Relaxed surfaces of PdW3 (P4/nmm)

Miller indices refer to the conventional cell with roughly a = 3.1 Å, c = 12.8 Å. A slab's termination, or an adsorbate's site, needn't be the most stable one. Unless it was free, the lattice is the bulk crystal's, which may come from another functional.

A (001) slab (2 Pd and 6 W atoms), relaxed in RPBE:
8
Lattice="3.2365 0 0 0 3.2365 0 0 0 25.4903" pbc="T T F"
Pd 2.427 2.427 7.317
W 0.809 0.809 8.885
W 2.427 2.427 10.355
W 0.809 0.809 11.969
W 2.427 2.427 13.521
W 0.809 0.809 15.135
W 2.427 2.427 16.605
Pd 0.809 0.809 18.173

A (001) slab with H added as an adsorbate (1 H, 8 Pd and 24 W atoms), relaxed in RPBE with the first 20 atoms held:
33
Lattice="6.4729 0 0 0 6.4729 0 0 0 25.4903" pbc="T T F"
Pd 2.427 2.427 6.067
Pd 5.664 2.427 6.067
Pd 2.427 5.664 6.067
Pd 5.664 5.664 6.067
W 0.809 0.809 7.635
W 4.046 0.809 7.635
W 0.809 4.046 7.635
W 4.046 4.046 7.635
W 2.427 2.427 9.105
W 5.664 2.427 9.105
W 2.427 5.664 9.105
W 5.664 5.664 9.105
W 0.809 0.809 10.719
W 4.046 0.809 10.719
W 0.809 4.046 10.719
W 4.046 4.046 10.719
W 2.427 2.427 12.271
W 5.664 2.427 12.271
W 2.427 5.664 12.271
W 5.664 5.664 12.271
W 0.812 0.812 13.883
W 4.043 0.812 13.883
W 0.812 4.043 13.883
W 4.043 4.043 13.883
W 5.664 2.427 15.328
W 2.427 5.664 15.328
W 2.427 2.427 15.406
W 5.664 5.664 15.403
Pd 0.783 0.783 16.915
Pd 4.071 0.783 16.915
Pd 0.783 4.071 16.915
Pd 4.071 4.071 16.915
H 2.427 2.427 17.307
